Relaxed structures from a DFT study of Al substituting for Co at the Σ3 (112)[1-10] symmetric tilt grain boundary in fluorite CoSi2

They can include metastable forms and reference structures, such as a clean host or a free molecule. Learned potentials proposed many of the starting structures, and made any amorphous part.

A periodic cell (AlCo65Si132), relaxed in r2SCAN with the first 27 atoms held:
198
Lattice="11.276 0 0 0 9.2068 0 0 0 24.1439" pbc="T T T"
Si 0.94 2.665 0.966
Si 4.698 2.665 0.966
Si 8.457 2.665 0.966
Co 0.94 4.941 1.145
Co 4.698 4.941 1.145
Co 8.457 4.941 1.145
Si 0.94 7.253 1.174
Si 4.698 7.253 1.174
Si 8.457 7.253 1.174
Si 0.94 2.049 22.768
Si 4.698 2.049 22.768
Si 8.457 2.049 22.768
Si 0.94 6.707 22.861
Si 4.698 6.707 22.861
Si 8.457 6.707 22.861
Co 0.94 4.336 22.952
Co 4.698 4.336 22.952
Co 8.457 4.336 22.952
Si 2.819 5.311 23.992
Si 6.578 5.311 23.992
Si 10.336 5.311 23.992
Co 2.819 7.699 24.004
Co 6.578 7.699 24.004
Co 10.336 7.699 24.004
Si 2.819 0.884 24.141
Si 6.578 0.884 24.141
Si 10.336 0.884 24.141
Co 2.819 1.849 1.998
Co 6.576 1.849 1.998
Co 10.337 1.848 1.998
Si 2.818 8.721 2.09
Si 6.576 8.72 2.09
Si 10.336 8.72 2.09
Si 2.819 4.171 2.204
Si 6.577 4.171 2.201
Si 10.337 4.17 2.201
Si 0.94 1.126 3.187
Si 4.695 1.126 3.186
Si 8.455 1.124 3.179
Co 0.939 8.049 3.243
Co 4.696 8.049 3.243
Co 8.456 8.047 3.241
Si 0.94 5.712 3.263
Si 4.695 5.712 3.263
Si 8.456 5.711 3.264
Si 2.818 2.618 4.247
Si 6.573 2.615 4.246
Si 10.339 2.615 4.247
Co 2.818 4.933 4.341
Co 6.573 4.93 4.338
Co 10.338 4.93 4.337
Si 2.817 7.242 4.337
Si 6.575 7.24 4.333
Si 10.335 7.24 4.333
Co 0.943 1.871 5.348
Co 4.693 1.871 5.348
Co 8.456 1.866 5.337
Si 0.94 4.169 5.415
Si 4.696 4.168 5.415
Si 8.456 4.164 5.394
Si 0.939 8.774 5.41
Si 4.696 8.774 5.41
Si 8.455 8.77 5.409
Si 2.817 1.102 6.45
Si 6.574 1.096 6.427
Si 10.337 1.096 6.426
Si 2.816 5.7 6.503
Si 6.564 5.7 6.497
Si 10.344 5.7 6.497
Co 2.817 8.005 6.502
Co 6.574 8 6.5
Co 10.335 8 6.499
Si 0.944 2.621 7.533
Si 4.685 2.621 7.533
Si 8.453 2.634 7.511
Co 0.944 4.929 7.599
Co 4.688 4.929 7.599
Co 8.454 4.943 7.562
Si 0.938 7.228 7.574
Si 4.694 7.228 7.575
Si 8.454 7.241 7.585
Co 2.815 1.85 8.641
Co 6.571 1.853 8.595
Co 10.335 1.853 8.596
Si 6.583 4.15 8.636
Si 10.324 4.15 8.636
Si 2.814 8.756 8.645
Si 6.568 8.758 8.635
Si 10.336 8.758 8.635
Si 2.815 4.147 8.668
Si 8.453 1.091 9.619
Si 0.928 1.067 9.687
Si 4.702 1.068 9.687
Si 8.452 5.657 9.703
Si 0.918 5.622 9.752
Si 4.71 5.622 9.752
Co 0.924 7.978 9.787
Co 4.702 7.979 9.789
Co 8.451 8.034 9.816
Si 6.579 7.15 10.684
Si 10.323 7.15 10.684
Si 2.813 7.161 10.662
Si 2.813 2.483 10.799
Si 6.604 2.476 10.753
Si 10.3 2.477 10.753
Co 6.632 4.858 10.834
Co 10.27 4.857 10.834
Co 2.813 4.861 10.912
Si 0.828 3.939 11.768
Si 4.799 3.938 11.767
Co 8.453 1.489 11.917
Co 0.907 1.593 11.967
Co 4.72 1.592 11.967
Si 8.452 3.865 11.958
Si 0.913 8.43 12.007
Si 4.717 8.43 12.007
Si 8.452 8.333 12.055
Si 6.592 6.598 13.036
Si 10.31 6.599 13.037
Si 2.813 6.843 13.009
Si 2.813 1.827 13.229
Si 6.611 2.005 13.249
Si 10.292 2.007 13.25
Al 2.814 4.336 13.165
Co 6.567 4.318 13.224
Co 10.337 4.32 13.226
Co 0.924 7.425 14.058
Co 4.702 7.424 14.058
Co 8.451 7.392 14.082
Si 0.903 0.53 14.18
Si 4.725 0.529 14.18
Si 8.452 0.514 14.156
Si 0.789 5.148 14.343
Si 4.839 5.146 14.342
Si 8.452 5.067 14.281
Co 2.814 1.174 15.343
Co 6.585 1.197 15.324
Co 10.319 1.197 15.325
Si 2.814 8.111 15.291
Si 6.585 8.117 15.276
Si 10.319 8.117 15.276
Si 6.59 3.521 15.35
Si 10.315 3.521 15.351
Si 2.813 3.448 15.475
Si 0.932 6.631 16.347
Si 4.697 6.631 16.347
Si 8.453 6.611 16.334
Si 0.913 1.968 16.445
Si 4.715 1.968 16.445
Si 8.452 1.989 16.44
Co 0.943 4.298 16.413
Co 4.685 4.297 16.413
Co 8.452 4.301 16.427
Co 2.815 7.35 17.436
Co 6.574 7.353 17.434
Co 10.332 7.354 17.434
Si 2.816 0.448 17.509
Si 6.581 0.448 17.496
Si 10.328 0.448 17.497
Si 6.573 5.048 17.506
Si 10.332 5.048 17.507
Si 2.815 5.054 17.526
Si 0.935 8.119 18.533
Si 4.696 8.118 18.533
Si 8.453 8.116 18.527
Co 0.933 1.21 18.603
Co 4.699 1.209 18.603
Co 8.454 1.213 18.603
Si 0.938 3.514 18.582
Si 4.696 3.513 18.581
Si 8.455 3.514 18.585
Si 2.818 6.566 19.613
Si 6.579 6.566 19.607
Si 10.334 6.566 19.607
Si 2.816 1.969 19.691
Si 6.575 1.97 19.692
Si 10.332 1.971 19.691
Co 2.817 4.259 19.684
Co 6.572 4.26 19.677
Co 10.337 4.261 19.677
Si 0.939 0.435 20.735
Si 4.7 0.435 20.735
Si 8.457 0.434 20.733
Si 0.938 5.042 20.746
Si 4.695 5.042 20.746
Si 8.455 5.042 20.743
Co 0.939 7.333 20.692
Co 4.7 7.333 20.692
Co 8.457 7.334 20.692
Si 2.82 8.106 21.721
Si 6.578 8.106 21.722
Si 10.337 8.107 21.722
Si 2.82 3.574 21.839
Si 6.578 3.575 21.837
Si 10.336 3.575 21.836
Co 2.82 1.174 21.914
Co 6.579 1.177 21.914
Co 10.336 1.177 21.914

A periodic cell (AlCo65Si132), relaxed in r2SCAN with the first 27 atoms held:
198
Lattice="11.276 0 0 0 9.2068 0 0 0 24.1439" pbc="T T T"
Si 0.94 2.665 0.966
Si 4.698 2.665 0.966
Si 8.457 2.665 0.966
Co 0.94 4.941 1.145
Co 4.698 4.941 1.145
Co 8.457 4.941 1.145
Si 0.94 7.253 1.174
Si 4.698 7.253 1.174
Si 8.457 7.253 1.174
Si 0.94 2.049 22.768
Si 4.698 2.049 22.768
Si 8.457 2.049 22.768
Si 0.94 6.707 22.861
Si 4.698 6.707 22.861
Si 8.457 6.707 22.861
Co 0.94 4.336 22.952
Co 4.698 4.336 22.952
Co 8.457 4.336 22.952
Si 2.819 5.311 23.992
Si 6.578 5.311 23.992
Si 10.336 5.311 23.992
Co 2.819 7.699 24.004
Co 6.578 7.699 24.004
Co 10.336 7.699 24.004
Si 2.819 0.884 24.141
Si 6.578 0.884 24.141
Si 10.336 0.884 24.141
Co 2.819 1.841 1.994
Co 6.578 1.845 1.995
Co 10.336 1.844 1.995
Si 2.818 8.714 2.091
Si 6.576 8.716 2.091
Si 10.335 8.715 2.091
Si 2.819 4.16 2.196
Si 6.578 4.165 2.204
Si 10.337 4.165 2.203
Si 0.938 1.113 3.174
Si 4.698 1.113 3.174
Si 8.456 1.114 3.177
Co 0.937 8.036 3.243
Co 4.698 8.036 3.243
Co 8.456 8.038 3.242
Si 0.936 5.698 3.265
Si 4.699 5.698 3.265
Si 8.456 5.698 3.267
Si 2.818 2.598 4.242
Si 6.578 2.598 4.246
Si 10.334 2.598 4.246
Co 2.818 4.91 4.33
Co 6.577 4.912 4.346
Co 10.335 4.912 4.346
Si 2.817 7.221 4.329
Si 6.579 7.221 4.334
Si 10.332 7.221 4.333
Co 0.938 1.839 5.336
Co 4.699 1.839 5.336
Co 8.456 1.845 5.338
Si 0.939 4.138 5.404
Si 4.697 4.139 5.404
Si 8.457 4.143 5.42
Si 0.935 8.743 5.412
Si 4.699 8.743 5.412
Si 8.455 8.743 5.415
Si 2.818 1.062 6.417
Si 6.581 1.062 6.427
Si 10.33 1.062 6.427
Si 2.816 5.671 6.478
Si 6.579 5.661 6.51
Si 10.329 5.661 6.51
Co 2.817 7.966 6.504
Co 6.578 7.965 6.503
Co 10.331 7.965 6.502
Si 0.925 2.572 7.517
Si 4.705 2.571 7.517
Si 8.453 2.584 7.526
Co 0.945 4.888 7.588
Co 4.687 4.888 7.589
Co 8.454 4.892 7.613
Si 0.93 7.199 7.566
Si 4.702 7.199 7.567
Si 8.454 7.188 7.593
Co 2.816 1.792 8.6
Co 6.58 1.8 8.605
Co 10.327 1.801 8.605
Si 2.816 4.069 8.571
Si 2.814 8.706 8.633
Si 6.59 8.702 8.646
Si 10.315 8.702 8.646
Si 6.582 4.097 8.672
Si 10.326 4.098 8.671
Si 0.905 1.014 9.654
Si 4.726 1.013 9.654
Si 8.454 1.034 9.685
Si 0.834 5.632 9.688
Si 4.796 5.631 9.688
Si 8.453 5.558 9.793
Co 0.92 7.943 9.793
Co 4.706 7.941 9.795
Co 8.451 7.947 9.82
Si 6.588 7.114 10.731
Si 10.316 7.115 10.731
Si 2.815 2.164 10.775
Si 6.582 2.448 10.754
Si 10.323 2.449 10.754
Si 2.813 7.28 10.751
Co 6.539 4.801 10.893
Co 10.366 4.802 10.892
Al 2.814 4.843 11.015
Co 0.922 1.498 11.948
Co 4.709 1.494 11.947
Co 8.453 1.561 11.96
Si 8.454 3.914 11.956
Si 0.887 8.37 12.047
Si 4.745 8.368 12.048
Si 8.453 8.393 12.047
Si 0.802 3.761 12.173
Si 4.826 3.76 12.172
Si 6.577 6.638 13.101
Si 10.327 6.64 13.101
Si 2.813 6.657 13.135
Si 2.816 2.033 13.243
Co 2.815 4.353 13.232
Si 6.58 2.076 13.267
Si 10.326 2.078 13.267
Co 6.633 4.395 13.335
Co 10.274 4.397 13.337
Co 4.698 7.449 14.106
Co 0.93 7.451 14.105
Co 8.452 7.481 14.102
Si 0.925 0.567 14.172
Si 4.704 0.566 14.172
Si 8.452 0.585 14.172
Si 0.931 5.128 14.313
Si 4.702 5.126 14.313
Si 8.452 5.164 14.371
Co 2.815 1.239 15.318
Co 6.575 1.241 15.338
Co 10.331 1.242 15.338
Si 2.815 8.163 15.287
Si 6.575 8.166 15.295
Si 10.331 8.167 15.295
Si 2.815 3.56 15.374
Si 6.583 3.563 15.41
Si 10.323 3.564 15.41
Si 0.939 2.024 16.435
Si 4.692 2.023 16.434
Si 8.453 2.029 16.448
Co 0.945 4.338 16.441
Co 4.686 4.337 16.441
Si 0.939 6.656 16.351
Si 4.691 6.655 16.351
Si 8.453 6.67 16.364
Co 8.454 4.345 16.494
Co 2.815 7.392 17.445
Si 2.816 0.485 17.49
Si 6.574 0.482 17.5
Si 10.334 0.482 17.5
Si 2.817 5.09 17.52
Si 6.56 5.087 17.528
Si 10.348 5.088 17.528
Co 6.569 7.387 17.451
Co 10.338 7.388 17.451
Si 0.94 8.149 18.537
Si 4.692 8.148 18.537
Si 8.454 8.144 18.537
Co 0.939 1.241 18.599
Co 4.692 1.24 18.599
Co 8.454 1.234 18.606
Si 0.938 3.54 18.593
Si 4.695 3.54 18.593
Si 8.454 3.529 18.623
Si 2.818 6.591 19.612
Si 6.575 6.588 19.618
Si 10.336 6.589 19.618
Si 2.816 1.992 19.694
Si 6.572 1.989 19.693
Si 10.337 1.99 19.694
Co 2.817 4.283 19.686
Co 6.572 4.281 19.692
Co 10.338 4.282 19.692
Si 8.458 0.449 20.734
Si 0.941 0.451 20.729
Si 4.698 0.451 20.729
Co 8.457 7.349 20.697
Co 0.941 7.351 20.697
Co 4.698 7.351 20.697
Si 0.941 5.059 20.753
Si 4.694 5.059 20.753
Si 8.455 5.058 20.754
Si 2.82 8.119 21.727
Si 6.578 8.118 21.727
Si 10.338 8.118 21.727
Si 2.819 3.583 21.839
Si 6.577 3.582 21.842
Si 10.338 3.582 21.842
Co 2.819 1.186 21.911
Co 6.578 1.185 21.912
Co 10.337 1.186 21.911

A periodic cell (AlCo65Si132), relaxed in r2SCAN with the first 27 atoms held:
198
Lattice="11.276 0 0 0 9.2068 0 0 0 24.1439" pbc="T T T"
Si 0.94 2.665 0.966
Si 4.698 2.665 0.966
Si 8.457 2.665 0.966
Co 0.94 4.941 1.145
Co 4.698 4.941 1.145
Co 8.457 4.941 1.145
Si 0.94 7.253 1.174
Si 4.698 7.253 1.174
Si 8.457 7.253 1.174
Si 0.94 2.049 22.768
Si 4.698 2.049 22.768
Si 8.457 2.049 22.768
Si 0.94 6.707 22.861
Si 4.698 6.707 22.861
Si 8.457 6.707 22.861
Co 0.94 4.336 22.952
Co 4.698 4.336 22.952
Co 8.457 4.336 22.952
Si 2.819 5.311 23.992
Si 6.578 5.311 23.992
Si 10.336 5.311 23.992
Co 2.819 7.699 24.004
Co 6.578 7.699 24.004
Co 10.336 7.699 24.004
Si 2.819 0.884 24.141
Si 6.578 0.884 24.141
Si 10.336 0.884 24.141
Co 2.82 1.853 1.995
Co 6.578 1.853 1.994
Co 10.336 1.853 1.994
Si 2.817 8.725 2.09
Si 6.577 8.724 2.09
Si 10.335 8.725 2.09
Si 2.819 4.181 2.201
Si 6.578 4.178 2.199
Si 10.336 4.18 2.201
Si 0.939 1.136 3.178
Si 4.698 1.134 3.176
Si 8.456 1.134 3.176
Co 0.938 8.059 3.245
Co 4.695 8.058 3.244
Co 8.457 8.058 3.244
Si 0.938 5.726 3.26
Si 4.696 5.724 3.26
Si 8.456 5.725 3.26
Si 2.818 2.638 4.235
Si 6.576 2.634 4.234
Si 10.335 2.638 4.235
Co 6.576 4.948 4.332
Co 2.818 4.952 4.335
Co 10.334 4.953 4.335
Si 2.817 7.263 4.347
Si 6.576 7.258 4.34
Si 10.335 7.263 4.347
Co 0.939 1.897 5.331
Co 4.697 1.89 5.33
Co 8.456 1.891 5.33
Si 0.938 4.206 5.405
Si 4.699 4.194 5.403
Si 8.454 4.194 5.403
Si 0.937 8.794 5.41
Si 4.694 8.789 5.409
Si 8.456 8.789 5.409
Si 2.821 1.123 6.402
Si 6.577 1.117 6.407
Si 10.331 1.123 6.403
Si 2.818 5.729 6.49
Si 6.573 5.727 6.489
Si 10.33 5.729 6.49
Co 2.814 8.027 6.527
Co 6.575 8.026 6.512
Co 10.336 8.028 6.527
Si 0.935 2.699 7.474
Si 4.702 2.674 7.493
Si 8.443 2.674 7.493
Co 0.936 4.992 7.598
Co 4.7 4.978 7.584
Co 8.448 4.979 7.584
Si 0.936 7.28 7.617
Si 4.7 7.263 7.6
Si 8.449 7.263 7.601
Co 2.824 1.895 8.565
Co 6.573 1.881 8.568
Co 10.322 1.896 8.565
Si 2.825 4.193 8.624
Si 6.574 4.174 8.648
Si 10.322 4.194 8.625
Si 6.572 8.774 8.648
Si 2.83 8.778 8.658
Si 10.315 8.778 8.659
Si 0.935 1.114 9.43
Si 4.709 1.106 9.584
Si 8.437 1.107 9.584
Si 4.713 5.635 9.747
Si 8.432 5.635 9.747
Si 0.934 5.662 9.748
Co 4.695 8.041 9.854
Co 8.448 8.042 9.854
Co 0.933 8.094 9.913
Si 2.911 2.542 10.718
Si 10.234 2.541 10.719
Si 2.833 7.144 10.715
Si 6.572 7.147 10.709
Si 10.311 7.144 10.715
Si 6.572 2.49 10.751
Co 2.833 4.848 10.857
Co 10.309 4.849 10.858
Co 6.572 4.854 10.874
Al 0.934 1.311 11.884
Co 4.709 1.466 11.882
Co 8.436 1.466 11.882
Si 0.934 4.1 11.882
Si 4.704 3.869 11.955
Si 8.44 3.869 11.956
Si 0.935 8.006 12.143
Si 4.708 8.296 12.087
Si 8.438 8.296 12.087
Si 2.839 6.51 13.087
Si 6.571 6.538 13.054
Si 10.304 6.51 13.087
Si 6.572 1.961 13.227
Co 2.79 4.261 13.245
Co 6.572 4.279 13.24
Co 10.356 4.261 13.245
Si 2.971 2.007 13.274
Si 10.172 2.006 13.275
Co 4.696 7.347 14.091
Co 8.447 7.346 14.091
Si 4.718 0.461 14.174
Si 8.425 0.46 14.174
Co 0.933 7.277 14.168
Si 0.934 0.376 14.285
Si 4.691 5.018 14.3
Si 8.454 5.017 14.3
Si 0.935 4.986 14.351
Co 2.815 1.134 15.301
Co 10.329 1.134 15.3
Co 6.572 1.152 15.315
Si 2.829 8.043 15.303
Si 10.315 8.043 15.302
Si 6.572 8.065 15.287
Si 2.813 3.479 15.375
Si 6.572 3.483 15.35
Si 10.332 3.479 15.375
Si 4.699 6.564 16.348
Si 8.448 6.564 16.349
Si 0.934 1.931 16.436
Si 4.697 1.945 16.425
Si 8.448 1.944 16.425
Co 4.691 4.253 16.433
Co 8.454 4.253 16.433
Si 0.935 6.542 16.394
Co 0.935 4.228 16.462
Co 6.574 7.318 17.44
Si 2.818 0.409 17.49
Si 6.575 0.416 17.488
Si 10.331 0.409 17.49
Si 2.818 5.008 17.519
Si 6.573 5.013 17.505
Si 10.328 5.008 17.519
Co 2.822 7.31 17.455
Co 10.324 7.311 17.455
Si 0.935 8.082 18.53
Si 4.699 8.087 18.529
Si 8.448 8.088 18.529
Co 0.936 1.171 18.595
Co 4.691 1.181 18.589
Co 8.457 1.181 18.589
Si 0.938 3.47 18.615
Si 4.696 3.481 18.594
Si 8.455 3.482 18.594
Si 2.82 6.537 19.623
Si 6.577 6.542 19.613
Si 10.334 6.538 19.623
Si 2.815 1.942 19.686
Si 6.574 1.945 19.68
Si 10.333 1.942 19.686
Co 2.819 4.232 19.69
Co 6.575 4.237 19.682
Co 10.332 4.233 19.691
Si 0.94 0.418 20.736
Si 4.699 0.423 20.731
Si 8.457 0.423 20.731
Si 0.937 5.025 20.745
Si 4.698 5.027 20.744
Si 8.453 5.028 20.744
Co 0.94 7.316 20.694
Co 4.7 7.321 20.694
Co 8.455 7.322 20.694
Si 2.82 8.096 21.719
Si 6.578 8.099 21.721
Si 10.336 8.096 21.719
Si 2.821 3.564 21.846
Si 6.578 3.567 21.841
Si 10.336 3.564 21.846
Co 2.82 1.167 21.914
Co 6.578 1.171 21.91
Co 10.337 1.168 21.914

A periodic cell (AlCo65Si132), relaxed in r2SCAN with the first 27 atoms held:
198
Lattice="11.276 0 0 0 9.2068 0 0 0 24.1439" pbc="T T T"
Si 0.94 2.665 0.966
Si 4.698 2.665 0.966
Si 8.457 2.665 0.966
Co 0.94 4.941 1.145
Co 4.698 4.941 1.145
Co 8.457 4.941 1.145
Si 0.94 7.253 1.174
Si 4.698 7.253 1.174
Si 8.457 7.253 1.174
Si 0.94 2.049 22.768
Si 4.698 2.049 22.768
Si 8.457 2.049 22.768
Si 0.94 6.707 22.861
Si 4.698 6.707 22.861
Si 8.457 6.707 22.861
Co 0.94 4.336 22.952
Co 4.698 4.336 22.952
Co 8.457 4.336 22.952
Si 2.819 5.311 23.992
Si 6.578 5.311 23.992
Si 10.336 5.311 23.992
Co 2.819 7.699 24.004
Co 6.578 7.699 24.004
Co 10.336 7.699 24.004
Si 2.819 0.884 24.141
Si 6.578 0.884 24.141
Si 10.336 0.884 24.141
Co 2.82 1.849 2.003
Co 6.577 1.853 2.002
Co 10.337 1.85 2.002
Si 2.816 8.722 2.088
Si 6.576 8.724 2.094
Si 10.332 8.722 2.089
Si 2.819 4.175 2.202
Si 6.577 4.179 2.211
Si 10.336 4.177 2.204
Si 0.938 1.136 3.197
Si 4.7 1.137 3.2
Si 8.453 1.135 3.191
Co 0.934 8.056 3.239
Si 0.936 5.717 3.254
Si 4.696 5.719 3.261
Si 8.454 5.72 3.264
Co 4.693 8.057 3.251
Co 8.455 8.056 3.255
Si 2.818 2.632 4.249
Si 10.338 2.633 4.249
Si 6.574 2.632 4.254
Co 2.817 4.942 4.333
Co 10.333 4.945 4.337
Si 2.812 7.252 4.331
Si 10.335 7.257 4.349
Co 6.574 4.952 4.35
Si 6.572 7.261 4.354
Co 0.94 1.9 5.367
Co 4.694 1.895 5.369
Co 8.459 1.893 5.35
Si 0.937 4.198 5.415
Si 4.694 4.197 5.42
Si 8.456 4.191 5.416
Si 0.928 8.8 5.384
Si 4.688 8.793 5.413
Si 8.453 8.791 5.424
Si 2.821 1.131 6.439
Si 10.323 1.126 6.438
Si 6.585 1.138 6.452
Si 2.816 5.707 6.476
Si 6.569 5.726 6.513
Si 10.324 5.709 6.485
Co 2.793 8.011 6.498
Co 6.56 8.039 6.53
Co 10.347 8.023 6.529
Si 0.931 2.666 7.537
Si 4.695 2.661 7.54
Si 8.463 2.657 7.537
Co 0.936 4.968 7.604
Co 4.682 4.964 7.614
Co 8.457 4.963 7.601
Si 0.922 7.238 7.569
Si 4.694 7.261 7.592
Si 8.442 7.261 7.579
Co 6.611 1.918 8.642
Co 10.321 1.867 8.636
Si 2.815 4.172 8.648
Si 2.768 8.755 8.553
Si 10.326 8.771 8.644
Co 2.803 1.84 8.675
Si 6.576 4.216 8.676
Si 10.32 4.168 8.663
Si 6.572 8.805 8.659
Si 0.862 1.088 9.612
Si 4.792 1.184 9.625
Si 0.921 5.628 9.719
Si 8.463 5.687 9.749
Si 8.453 1.135 9.763
Si 4.67 5.696 9.759
Co 8.469 8.039 9.809
Co 4.568 8.088 9.849
Si 2.651 7.126 10.674
Si 6.561 7.24 10.684
Si 10.412 7.263 10.69
Si 6.583 2.588 10.832
Si 10.345 2.565 10.809
Si 2.814 2.734 10.775
Co 2.78 4.942 10.882
Co 6.54 4.968 10.874
Co 10.386 4.955 10.867
Al 2.876 0.301 11.052
Si 8.456 4.11 11.785
Co 0.992 1.456 11.871
Si 4.693 3.999 11.913
Co 4.661 1.595 11.95
Co 8.484 1.775 12.032
Si 0.917 3.858 11.994
Si 0.837 8.298 12.017
Si 8.436 8.492 12.018
Si 4.937 8.374 12.117
Si 6.589 6.504 13.042
Si 2.82 6.513 13.08
Si 10.315 6.464 13.055
Co 6.619 4.209 13.198
Co 10.254 4.195 13.209
Co 2.823 4.265 13.236
Si 6.543 1.919 13.279
Si 10.433 1.914 13.259
Si 2.783 1.983 13.294
Co 8.454 7.402 14.02
Co 0.92 7.328 14.071
Co 4.707 7.359 14.07
Si 0.948 0.436 14.184
Si 4.686 0.485 14.222
Si 8.467 0.511 14.189
Si 0.901 5.015 14.276
Si 4.723 5.029 14.283
Si 8.444 5.063 14.294
Co 2.806 1.148 15.334
Co 6.575 1.149 15.344
Co 10.353 1.145 15.332
Si 6.577 3.486 15.347
Si 2.811 8.062 15.26
Si 6.588 8.075 15.268
Si 10.327 8.069 15.26
Si 2.818 3.497 15.359
Si 10.328 3.48 15.352
Si 0.936 6.572 16.327
Si 4.697 6.58 16.326
Si 8.457 6.594 16.31
Si 0.938 1.952 16.438
Si 4.694 1.955 16.439
Si 8.462 1.957 16.431
Co 0.93 4.261 16.413
Co 4.704 4.266 16.419
Co 8.452 4.277 16.419
Co 2.817 7.321 17.424
Co 6.58 7.321 17.423
Co 10.332 7.322 17.423
Si 2.818 0.418 17.503
Si 6.578 0.42 17.506
Si 10.337 0.42 17.5
Si 2.814 5.019 17.495
Si 6.575 5.021 17.504
Si 10.335 5.021 17.499
Si 0.937 8.09 18.516
Si 4.697 8.091 18.516
Si 8.456 8.095 18.519
Co 0.939 1.187 18.603
Co 4.696 1.187 18.602
Co 8.458 1.19 18.598
Si 0.939 3.491 18.581
Si 4.699 3.491 18.583
Si 8.456 3.492 18.582
Si 2.819 6.548 19.602
Si 6.579 6.55 19.603
Si 10.338 6.551 19.602
Si 2.817 1.953 19.688
Si 6.576 1.954 19.686
Si 10.336 1.955 19.687
Co 2.817 4.242 19.675
Co 6.577 4.245 19.68
Co 10.335 4.246 19.677
Si 0.94 0.424 20.736
Si 4.7 0.424 20.735
Si 8.459 0.425 20.733
Si 0.939 5.031 20.739
Si 4.696 5.031 20.739
Si 8.456 5.032 20.741
Co 0.941 7.323 20.686
Co 4.7 7.323 20.686
Co 8.459 7.324 20.686
Si 2.821 8.097 21.717
Si 6.579 8.097 21.717
Si 10.339 8.098 21.718
Si 2.819 3.568 21.836
Si 6.578 3.568 21.838
Si 10.337 3.57 21.837
Co 2.82 1.17 21.914
Co 6.579 1.17 21.913
Co 10.337 1.171 21.914
